Relaxed structures from a DFT study of Al on Si's site at the C core of the Lomer edge dislocation in SiC (F-43m)

They can include metastable forms and reference structures, such as a clean host or a free molecule. Learned potentials proposed many of the starting structures, and made any amorphous part.

The defect in the dipole's cell (AlC280Si279, charge -1), relaxed in r2SCAN:
560
Lattice="15.3561 -15.482 -1.5404 15.3562 15.482 1.5401 0 0 12.3218" pbc="T T T"
Si 15.321 -13.818 0
C 16.979 -12.723 0
C 13.941 -12.647 -0.001
Si 15.749 -9.395 -0.001
Si 18.83 -9.441 -0.001
Si 12.74 -9.32 -0.001
Si 9.73 -9.214 0
C 20.434 -8.352 -0.001
C 14.281 -8.261 -0.001
C 17.317 -8.302 -0.001
C 8.188 -8.195 0
C 11.272 -8.207 0
Si 6.649 -5.163 0
Si 9.726 -5.164 0
Si 12.735 -5.073 -0.001
Si 15.733 -4.989 -0.001
Si 18.822 -4.947 -0.001
Si 21.968 -4.878 -0.001
Si 25.121 -4.878 -0.001
C 8.188 -4.176 0
C 5.178 -4.059 0
C 11.197 -4.059 -0.001
C 14.164 -3.906 -0.001
C 17.215 -3.86 -0.001
C 20.339 -3.791 -0.001
C 26.748 -3.794 -0.001
C 23.543 -3.695 -0.001
Si 7.037 -1.04 0
Si 9.337 -1.04 0
Si 4.176 -0.678 0
Si 12.197 -0.678 0
Si 1.122 -0.582 0
Si 15.249 -0.583 0
Si 18.352 -0.514 0
Si 28.721 -0.51 0.001
Si 21.54 -0.359 -0.003
Si 25.504 -0.368 -0.011
C 15.067 -14.906 1.539
Si 14.075 -11.559 1.539
Si 17.125 -11.63 1.539
C 18.764 -10.559 1.54
C 15.671 -10.485 1.541
C 12.689 -10.36 1.55
Si 8.188 -7.187 1.54
Si 11.273 -7.19 1.54
Si 14.289 -7.196 1.54
Si 17.327 -7.191 1.54
Si 20.437 -7.202 1.54
Si 23.545 -7.206 1.54
C 6.641 -6.176 1.54
C 9.735 -6.176 1.54
C 12.778 -6.118 1.54
C 15.789 -6.08 1.54
C 18.869 -6.074 1.54
C 21.989 -6.036 1.54
Si 8.187 -3.175 1.54
Si 5.25 -3.017 1.54
Si 11.124 -3.018 1.54
Si 14.04 -2.822 1.54
Si 17.096 -2.758 1.54
Si 20.258 -2.664 1.54
Si 26.823 -2.663 1.539
Si 23.544 -2.534 1.539
C 6.771 -2.048 1.54
C 9.603 -2.048 1.54
C 3.929 -1.759 1.54
C 12.444 -1.758 1.54
C 15.463 -1.67 1.54
C 18.556 -1.612 1.54
C 28.523 -1.611 1.54
C 21.765 -1.48 1.54
C 25.305 -1.489 1.539
Si 6.235 1.435 1.54
Si 10.14 1.436 1.54
Si 3.051 1.598 1.54
Si 13.327 1.598 1.54
Si 16.417 1.663 1.54
Si 19.442 1.759 1.54
Si 27.649 1.783 1.54
Al 24.878 2.036 1.54
Si 22.28 2.096 1.54
C 8.189 2.409 1.54
C 4.784 2.656 1.54
C 11.594 2.655 1.54
C 14.76 2.758 1.54
C 17.812 2.83 1.54
C 20.699 3.044 1.54
C 26.461 3.109 1.54
C 23.523 3.349 1.54
Si 6.623 5.946 1.54
Si 9.754 5.946 1.54
Si 12.904 6.04 1.54
Si 15.985 6.085 1.54
Si 18.997 6.161 1.54
Si 22.005 6.267 1.54
C 8.189 7.111 1.54
C 11.3 7.128 1.54
C 14.418 7.177 1.54
C 17.455 7.217 1.54
C 20.462 7.274 1.54
Si 18.997 10.409 1.54
Si 12.91 10.534 1.54
Si 15.999 10.494 1.54
C 14.516 11.622 1.54
C 17.567 11.576 1.54
Si 15.309 -13.819 3.078
C 13.915 -12.65 3.079
C 16.969 -12.724 3.08
Si 15.749 -9.395 3.08
Si 18.829 -9.441 3.08
Si 12.741 -9.315 3.082
Si 9.729 -9.21 3.078
C 20.434 -8.352 3.08
C 14.281 -8.258 3.084
C 17.316 -8.302 3.081
C 8.188 -8.192 3.082
C 11.272 -8.204 3.082
Si 6.649 -5.163 3.08
Si 9.726 -5.163 3.08
Si 12.735 -5.073 3.08
Si 15.732 -4.988 3.08
Si 18.822 -4.947 3.08
Si 21.968 -4.878 3.08
Si 25.121 -4.878 3.08
C 8.188 -4.176 3.08
C 5.178 -4.058 3.08
C 11.197 -4.058 3.08
C 14.164 -3.906 3.08
C 17.215 -3.86 3.08
C 20.339 -3.791 3.08
C 26.748 -3.794 3.08
C 23.543 -3.695 3.08
Si 7.037 -1.04 3.08
Si 9.337 -1.04 3.08
Si 4.176 -0.678 3.08
Si 12.197 -0.678 3.08
Si 1.122 -0.582 3.08
Si 15.249 -0.583 3.08
Si 18.352 -0.514 3.08
Si 28.721 -0.51 3.078
Si 21.541 -0.359 3.082
Si 25.504 -0.368 3.09
C 5.898 0.377 3.08
C 10.477 0.377 3.08
C 2.8 0.515 3.08
C 13.574 0.515 3.08
C 16.66 0.576 3.08
C 19.751 0.672 3.08
C 27.32 0.678 3.078
C 22.709 1.06 3.09
Si 8.188 3.578 3.08
Si 4.909 3.762 3.08
Si 11.468 3.761 3.08
Si 14.609 3.851 3.08
Si 17.66 3.918 3.079
Si 20.616 4.098 3.077
Si 26.487 4.104 3.069
Si 23.548 4.278 3.066
C 6.598 4.784 3.08
C 9.779 4.783 3.08
C 12.971 4.921 3.08
C 16.067 4.993 3.08
C 19.054 5.108 3.08
C 22.013 5.275 3.088
C 25.077 5.274 3.084
Si 11.297 8.279 3.08
Si 14.407 8.289 3.08
Si 17.445 8.285 3.08
Si 20.46 8.293 3.08
C 9.743 9.445 3.08
C 12.865 9.406 3.08
C 15.944 9.4 3.08
C 18.954 9.364 3.08
Si 14.63 12.726 3.08
Si 17.688 12.661 3.08
C 16.266 13.812 3.08
C 24.322 1.011 3.155
C 15.066 -14.906 4.62
Si 14.07 -11.564 4.619
Si 17.121 -11.631 4.62
C 18.761 -10.56 4.62
C 15.665 -10.488 4.62
C 12.676 -10.373 4.62
Si 8.188 -7.184 4.62
Si 11.272 -7.187 4.621
Si 14.288 -7.194 4.622
Si 17.326 -7.191 4.621
Si 20.436 -7.203 4.62
Si 23.544 -7.207 4.62
C 6.641 -6.174 4.621
C 9.734 -6.174 4.621
C 12.778 -6.116 4.621
C 15.789 -6.08 4.622
C 18.868 -6.074 4.621
C 21.989 -6.036 4.62
Si 8.187 -3.175 4.62
Si 5.25 -3.016 4.62
Si 11.124 -3.017 4.62
Si 14.041 -2.822 4.62
Si 17.098 -2.758 4.62
Si 20.26 -2.665 4.621
Si 26.831 -2.671 4.624
Si 23.549 -2.538 4.622
C 6.771 -2.048 4.62
C 9.604 -2.048 4.62
C 3.93 -1.758 4.62
C 12.445 -1.758 4.62
C 15.464 -1.67 4.62
C 18.559 -1.612 4.62
C 28.527 -1.612 4.62
C 21.772 -1.484 4.621
C 25.322 -1.502 4.63
Si 6.233 1.435 4.62
Si 10.14 1.435 4.62
Si 3.046 1.598 4.62
Si 13.328 1.598 4.62
Si 16.419 1.662 4.62
Si 19.441 1.759 4.619
Si 27.64 1.76 4.615
Si 22.255 2.083 4.617
Si 24.824 2.069 4.614
C 8.188 2.409 4.62
C 4.781 2.656 4.62
C 11.595 2.655 4.62
C 14.762 2.757 4.62
C 17.814 2.83 4.62
C 20.699 3.049 4.621
C 26.38 3.048 4.617
C 23.543 3.321 4.619
Si 6.623 5.946 4.62
Si 9.754 5.946 4.62
Si 12.904 6.04 4.62
Si 15.985 6.085 4.62
Si 18.996 6.162 4.62
Si 22.003 6.274 4.621
C 8.188 7.11 4.62
C 11.3 7.128 4.62
C 14.418 7.177 4.62
C 17.455 7.218 4.62
C 20.46 7.278 4.623
Si 18.996 10.41 4.62
Si 12.91 10.534 4.62
Si 15.999 10.494 4.62
C 14.516 11.622 4.62
C 17.567 11.576 4.62
Si 15.31 -13.82 6.16
C 13.915 -12.651 6.16
C 16.968 -12.724 6.16
Si 15.746 -9.397 6.16
Si 18.827 -9.442 6.16
Si 12.735 -9.321 6.16
Si 9.728 -9.21 6.161
C 20.433 -8.353 6.16
C 14.276 -8.263 6.16
C 17.314 -8.304 6.16
C 8.188 -8.193 6.161
C 11.27 -8.206 6.161
Si 6.649 -5.161 6.161
Si 9.726 -5.161 6.161
Si 12.735 -5.071 6.161
Si 15.733 -4.987 6.161
Si 18.823 -4.947 6.161
Si 21.968 -4.879 6.161
Si 25.123 -4.881 6.161
C 8.187 -4.175 6.161
C 5.178 -4.057 6.161
C 11.197 -4.057 6.16
C 14.165 -3.905 6.16
C 17.216 -3.859 6.161
C 20.34 -3.792 6.161
C 26.752 -3.799 6.163
C 23.544 -3.698 6.162
Si 7.037 -1.039 6.161
Si 9.337 -1.04 6.16
Si 4.175 -0.677 6.161
Si 12.198 -0.678 6.16
Si 1.122 -0.582 6.16
Si 15.252 -0.583 6.16
Si 18.358 -0.515 6.16
Si 28.728 -0.515 6.159
Si 21.558 -0.363 6.16
Si 25.533 -0.365 6.16
C 5.897 0.377 6.161
C 10.477 0.377 6.16
C 2.798 0.515 6.161
C 13.576 0.515 6.16
C 16.664 0.576 6.16
C 19.762 0.673 6.16
C 27.326 0.673 6.16
C 22.729 1.068 6.162
C 24.367 1.071 6.174
Si 8.188 3.578 6.16
Si 4.907 3.762 6.16
Si 11.468 3.761 6.16
Si 14.609 3.85 6.16
Si 17.66 3.918 6.16
Si 20.612 4.099 6.159
Si 26.475 4.096 6.155
Si 23.545 4.284 6.156
C 6.597 4.783 6.16
C 9.779 4.783 6.16
C 12.971 4.921 6.16
C 16.067 4.992 6.16
C 19.054 5.108 6.161
C 22.014 5.271 6.161
C 25.074 5.271 6.16
Si 11.297 8.278 6.16
Si 14.407 8.289 6.16
Si 17.445 8.286 6.16
Si 20.459 8.296 6.161
C 9.744 9.445 6.16
C 12.865 9.405 6.16
C 15.944 9.4 6.16
C 18.953 9.365 6.161
Si 14.632 12.725 6.16
Si 17.689 12.661 6.16
C 16.267 13.812 6.16
C 15.066 -14.906 7.701
Si 14.07 -11.564 7.702
Si 17.121 -11.631 7.701
C 18.761 -10.56 7.701
C 15.665 -10.488 7.701
C 12.676 -10.373 7.701
Si 8.188 -7.184 7.701
Si 11.272 -7.187 7.7
Si 14.288 -7.194 7.699
Si 17.326 -7.192 7.7
Si 20.436 -7.203 7.7
Si 23.545 -7.208 7.701
C 6.641 -6.174 7.7
C 9.735 -6.174 7.7
C 12.778 -6.116 7.7
C 15.789 -6.08 7.699
C 18.868 -6.075 7.7
C 21.989 -6.038 7.7
Si 8.188 -3.174 7.701
Si 5.25 -3.016 7.701
Si 11.125 -3.017 7.701
Si 14.042 -2.821 7.701
Si 17.099 -2.758 7.701
Si 20.26 -2.665 7.701
Si 26.831 -2.669 7.7
Si 23.548 -2.538 7.7
C 6.771 -2.048 7.701
C 9.604 -2.048 7.701
C 3.929 -1.758 7.701
C 12.445 -1.758 7.701
C 15.465 -1.67 7.701
C 18.56 -1.612 7.701
C 28.528 -1.613 7.7
C 21.774 -1.482 7.701
C 25.317 -1.486 7.7
Si 6.233 1.435 7.701
Si 10.141 1.435 7.701
Si 3.045 1.598 7.701
Si 13.329 1.598 7.701
Si 16.42 1.662 7.701
Si 19.443 1.758 7.701
Si 27.644 1.758 7.7
Si 22.26 2.085 7.701
Si 24.833 2.085 7.701
C 8.188 2.409 7.701
C 4.78 2.656 7.701
C 11.595 2.655 7.701
C 14.763 2.757 7.701
C 17.816 2.83 7.701
C 20.703 3.048 7.701
C 26.387 3.051 7.701
C 23.545 3.325 7.701
Si 6.622 5.946 7.701
Si 9.754 5.946 7.7
Si 12.904 6.039 7.7
Si 15.986 6.084 7.7
Si 18.996 6.162 7.701
Si 22.004 6.273 7.701
C 8.188 7.11 7.7
C 11.3 7.128 7.7
C 14.419 7.176 7.7
C 17.455 7.218 7.701
C 20.461 7.276 7.701
Si 18.996 10.411 7.701
Si 12.912 10.531 7.702
Si 15.999 10.493 7.701
C 14.517 11.621 7.7
C 17.567 11.576 7.701
Si 15.309 -13.819 9.242
C 13.915 -12.65 9.242
C 16.969 -12.724 9.241
Si 15.748 -9.395 9.24
Si 18.829 -9.441 9.241
Si 12.741 -9.315 9.239
Si 9.729 -9.21 9.243
C 20.434 -8.353 9.241
C 14.281 -8.259 9.237
C 17.316 -8.303 9.24
C 8.188 -8.192 9.239
C 11.272 -8.204 9.239
Si 6.649 -5.163 9.241
Si 9.726 -5.163 9.241
Si 12.735 -5.073 9.241
Si 15.733 -4.988 9.24
Si 18.823 -4.948 9.24
Si 21.968 -4.879 9.24
Si 25.123 -4.881 9.24
C 8.188 -4.176 9.241
C 5.178 -4.058 9.241
C 11.197 -4.058 9.241
C 14.164 -3.906 9.241
C 17.216 -3.86 9.24
C 20.34 -3.792 9.24
C 26.752 -3.799 9.238
C 23.544 -3.697 9.239
Si 7.037 -1.039 9.241
Si 9.337 -1.04 9.241
Si 4.175 -0.677 9.241
Si 12.198 -0.677 9.241
Si 1.122 -0.582 9.241
Si 15.252 -0.583 9.241
Si 18.358 -0.515 9.241
Si 28.728 -0.515 9.242
Si 21.558 -0.364 9.242
Si 25.533 -0.365 9.241
C 5.897 0.377 9.241
C 10.477 0.377 9.241
C 2.799 0.515 9.241
C 13.576 0.515 9.241
C 16.664 0.576 9.241
C 19.762 0.673 9.241
C 27.326 0.673 9.241
C 22.729 1.068 9.239
C 24.367 1.071 9.227
Si 8.188 3.578 9.241
Si 4.907 3.762 9.241
Si 11.468 3.761 9.241
Si 14.609 3.85 9.241
Si 17.66 3.918 9.241
Si 20.612 4.099 9.242
Si 26.475 4.096 9.246
Si 23.545 4.284 9.246
C 6.597 4.783 9.241
C 9.779 4.783 9.241
C 12.971 4.921 9.241
C 16.067 4.992 9.241
C 19.054 5.108 9.241
C 22.014 5.271 9.24
C 25.074 5.271 9.241
Si 11.298 8.277 9.241
Si 14.408 8.287 9.241
Si 17.445 8.286 9.241
Si 20.459 8.296 9.241
C 9.744 9.443 9.241
C 12.867 9.402 9.241
C 15.944 9.399 9.241
C 18.953 9.365 9.24
Si 14.633 12.724 9.241
Si 17.689 12.661 9.241
C 16.266 13.812 9.241
C 15.067 -14.906 10.781
Si 14.075 -11.559 10.782
Si 17.125 -11.63 10.781
C 18.764 -10.559 10.781
C 15.671 -10.485 10.78
C 12.689 -10.36 10.771
Si 8.188 -7.187 10.782
Si 11.273 -7.19 10.781
Si 14.289 -7.196 10.78
Si 17.327 -7.191 10.781
Si 20.437 -7.203 10.781
Si 23.545 -7.207 10.781
C 6.641 -6.176 10.781
C 9.735 -6.176 10.781
C 12.779 -6.118 10.781
C 15.789 -6.08 10.781
C 18.869 -6.074 10.781
C 21.989 -6.036 10.781
Si 8.188 -3.175 10.781
Si 5.25 -3.017 10.782
Si 11.124 -3.017 10.781
Si 14.041 -2.822 10.781
Si 17.098 -2.758 10.781
Si 20.26 -2.666 10.78
Si 26.831 -2.671 10.777
Si 23.549 -2.538 10.779
C 6.771 -2.048 10.781
C 9.604 -2.048 10.781
C 3.93 -1.759 10.781
C 12.445 -1.758 10.781
C 15.464 -1.67 10.781
C 18.559 -1.612 10.781
C 28.527 -1.612 10.781
C 21.771 -1.484 10.78
C 25.322 -1.502 10.771
Si 6.233 1.435 10.781
Si 10.14 1.435 10.781
Si 3.046 1.598 10.782
Si 13.328 1.598 10.781
Si 16.419 1.662 10.781
Si 19.441 1.759 10.783
Si 27.64 1.76 10.786
Si 22.255 2.084 10.785
Si 24.824 2.069 10.787
C 8.188 2.409 10.781
C 4.781 2.656 10.781
C 11.595 2.655 10.781
C 14.762 2.757 10.781
C 17.814 2.83 10.781
C 20.699 3.049 10.78
C 26.38 3.048 10.784
C 23.543 3.321 10.782
Si 6.623 5.946 10.781
Si 9.754 5.946 10.781
Si 12.904 6.039 10.781
Si 15.986 6.084 10.781
Si 18.996 6.162 10.782
Si 22.003 6.274 10.781
C 8.188 7.11 10.781
C 11.3 7.128 10.781
C 14.419 7.176 10.781
C 17.455 7.218 10.781
C 20.46 7.278 10.779
Si 18.997 10.41 10.781
Si 12.912 10.531 10.78
Si 15.999 10.493 10.781
C 14.517 11.621 10.781
C 17.567 11.576 10.781
C 24.322 1.011 12.246
C 5.898 0.377 12.322
C 10.477 0.377 12.321
C 2.8 0.515 12.322
C 13.574 0.515 12.321
C 16.66 0.576 12.321
C 19.751 0.672 12.322
C 27.32 0.678 12.323
C 22.709 1.06 12.311
Si 8.188 3.578 12.321
Si 4.909 3.762 12.322
Si 11.468 3.761 12.321
Si 14.609 3.85 12.322
Si 17.66 3.918 12.322
Si 20.616 4.098 12.324
Si 26.487 4.104 12.332
Si 23.548 4.278 12.336
C 6.598 4.783 12.321
C 9.779 4.783 12.321
C 12.971 4.921 12.321
C 16.067 4.993 12.321
C 19.055 5.108 12.321
C 22.013 5.275 12.314
C 25.077 5.274 12.318
Si 11.297 8.278 12.321
Si 14.407 8.289 12.322
Si 17.445 8.285 12.322
Si 20.46 8.293 12.322
C 9.744 9.445 12.321
C 12.865 9.405 12.322
C 15.944 9.399 12.322
C 18.954 9.364 12.322
Si 14.632 12.725 12.322
Si 17.689 12.66 12.321
C 16.267 13.811 12.321
